Relaxed point defects in Ba2SiTe4 (P21/m)

Each is one defect in a periodic cell, named by the atoms that it adds and removes. Nearby atoms may have rearranged, and its site needn't be the most stable one. Unless it was free, the lattice is the bulk crystal's, which may come from another functional.

One interstitial Pd atom (Ba16PdSi8Te32, charge +2), relaxed in r2SCAN+rVV10:
57
Lattice="-4.4063 7.601 -9.1045 -4.4063 -7.601 -9.1045 -14.9811 0 0.044" pbc="T T T"
Te -16.941 -0.103 -15.653
Te -9.622 -0.002 -15.717
Te -13.105 2.057 -14.784
Te -20.368 1.859 -14.741
Ba -12.319 -1.985 -14.418
Ba -19.563 -1.954 -14.244
Ba -8.297 1.682 -12.942
Ba -16.062 1.862 -12.856
Te -7.643 -1.911 -12.591
Te -15.195 -1.891 -12.434
Te -10.985 3.838 -12.032
Te -11.146 -3.906 -11.659
Te -11.208 0.058 -11.742
Te -18.597 -3.895 -11.414
Te -18.648 0.006 -11.419
Te -18.706 3.697 -11.358
Si -9.739 -1.894 -11.223
Si -9.614 5.763 -11.151
Si -17.162 -1.926 -10.877
Si -17.302 5.657 -10.749
Te -14.316 -5.852 -9.663
Te -6.981 -5.609 -9.585
Te -7.04 1.878 -9.641
Te -14.291 1.956 -9.64
Ba -5.903 -1.959 -9.549
Ba -13.308 -1.916 -9.536
Ba -13.292 5.663 -9.476
Ba -5.929 5.693 -9.468
Te -9.363 -1.834 -8.768
Ba -10.492 1.898 -8.767
Ba -10.428 -5.748 -8.697
Ba -17.765 -5.79 -8.574
Ba -17.722 1.858 -8.557
Te -9.487 5.746 -8.646
Te -16.691 -1.891 -8.411
Te -16.772 5.691 -8.31
Si -13.976 -5.778 -7.169
Si -6.687 1.866 -7.166
Si -6.662 -5.623 -7.097
Si -13.971 1.864 -7.133
Te -12.559 -3.793 -6.633
Te -12.53 -0.109 -6.6
Te -5.135 -0.073 -6.614
Te -5.146 3.766 -6.639
Te -5.015 -3.758 -6.502
Te -12.551 3.813 -6.538
Te -8.731 1.889 -5.752
Ba -8.765 -1.839 -5.565
Te -15.952 1.768 -5.603
Ba -15.13 -1.989 -5.16
Pd -5.798 -1.887 -4.775
Ba -3.928 1.995 -3.835
Ba -11.637 1.842 -3.746
Te -3.093 -1.583 -3.362
Te -10.896 -1.997 -3.13
Te -6.75 -0.037 -2.945
Te -14.276 0.01 -2.314

One interstitial Pd atom (Ba16PdSi8Te32), loosely relaxed in r2SCAN+rVV10:
57
Lattice="-4.4063 7.601 -9.1045 -4.4063 -7.601 -9.1045 -14.9811 0 0.044" pbc="T T T"
Pd -20.094 0.301 -16.975
Te -16.858 -0.053 -15.661
Te -9.51 0.006 -15.743
Te -13.043 1.811 -14.774
Te -20.513 1.758 -14.646
Ba -19.669 -1.832 -14.273
Ba -12.211 -1.821 -14.339
Ba -8.536 1.943 -12.951
Ba -16.012 1.981 -12.94
Te -15.201 -1.955 -12.501
Te -7.707 -1.866 -12.501
Te -18.69 -3.81 -11.576
Te -11.179 -3.817 -11.584
Te -11.204 3.791 -11.576
Te -18.592 0.065 -11.509
Te -11.148 0.072 -11.516
Te -18.692 3.778 -11.527
Si -17.182 -1.91 -10.973
Si -9.71 -1.889 -10.98
Si -17.196 5.7 -10.987
Si -9.675 5.681 -10.992
Te -14.381 -5.801 -9.804
Te -6.999 -5.747 -9.674
Te -14.514 1.777 -9.685
Te -6.988 1.792 -9.679
Ba -13.352 5.802 -9.557
Ba -13.405 -1.891 -9.547
Ba -5.916 -1.82 -9.535
Ba -5.907 5.765 -9.55
Ba -10.423 -5.617 -8.631
Ba -18.037 -5.43 -8.602
Ba -17.927 1.888 -8.613
Ba -10.426 1.957 -8.636
Te -9.342 -1.964 -8.492
Te -16.817 -1.938 -8.476
Te -16.823 5.572 -8.487
Te -9.315 5.596 -8.507
Si -14.052 -5.828 -7.176
Si -6.638 -5.701 -7.182
Si -14.123 1.852 -7.207
Si -6.616 1.893 -7.198
Te -12.743 3.85 -6.67
Te -5.21 3.879 -6.666
Te -12.784 -3.756 -6.643
Te -5.298 -3.683 -6.598
Te -12.613 -0.058 -6.623
Te -5.109 -0.01 -6.591
Te -16.107 1.807 -5.663
Te -8.614 1.872 -5.67
Ba -15.3 -1.822 -5.173
Ba -7.83 -1.771 -5.196
Ba -4.081 1.995 -3.852
Ba -11.62 1.911 -3.848
Te -3.283 -1.97 -3.419
Te -10.803 -1.902 -3.413
Te -6.641 0.086 -2.411
Te -14.204 0.089 -2.337

One interstitial Pd atom (Ba16PdSi8Te32, charge +1, atomic moments summing to 0.6 μB), relaxed in r2SCAN+rVV10:
57
Lattice="-4.4063 7.601 -9.1045 -4.4063 -7.601 -9.1045 -14.9811 0 0.044" pbc="T T T"
Pd -20.141 0.284 -16.981
Te -16.836 -0.057 -15.655
Te -9.484 0.015 -15.714
Te -13.039 1.804 -14.76
Te -20.526 1.725 -14.67
Ba -19.696 -1.88 -14.288
Ba -12.21 -1.809 -14.349
Ba -16.008 2.014 -12.935
Ba -8.532 1.963 -12.931
Te -15.18 -1.985 -12.485
Te -7.706 -1.874 -12.49
Te -18.716 -3.81 -11.581
Te -11.216 -3.816 -11.585
Te -11.223 3.791 -11.598
Te -18.579 0.048 -11.529
Te -11.122 0.068 -11.52
Te -18.721 3.786 -11.538
Si -17.167 -1.928 -10.974
Si -9.703 -1.909 -10.972
Si -17.183 5.688 -10.989
Si -9.664 5.661 -10.993
Te -14.429 -5.834 -9.789
Te -6.997 -5.757 -9.661
Te -14.528 1.779 -9.68
Te -6.993 1.777 -9.677
Ba -13.387 -1.84 -9.537
Ba -5.906 -1.818 -9.534
Ba -13.323 5.766 -9.541
Ba -5.892 5.804 -9.546
Ba -10.415 -5.594 -8.629
Ba -18.065 -5.411 -8.606
Ba -17.944 1.9 -8.623
Ba -10.413 1.947 -8.648
Te -16.81 -1.962 -8.48
Te -9.338 -1.967 -8.485
Te -16.8 5.538 -8.492
Te -9.286 5.556 -8.516
Si -14.061 -5.86 -7.178
Si -6.647 -5.709 -7.168
Si -14.13 1.851 -7.207
Si -6.624 1.891 -7.199
Te -12.823 -3.752 -6.663
Te -12.738 3.85 -6.676
Te -5.207 3.884 -6.682
Te -5.317 -3.674 -6.592
Te -12.584 -0.039 -6.603
Te -5.098 -0.004 -6.574
Te -16.108 1.84 -5.667
Te -8.616 1.893 -5.673
Ba -15.32 -1.78 -5.196
Ba -7.849 -1.728 -5.211
Ba -11.618 1.945 -3.868
Ba -4.084 2.009 -3.843
Te -3.272 -1.955 -3.412
Te -10.789 -1.889 -3.392
Te -14.171 0.096 -2.352
Te -6.629 0.079 -2.399
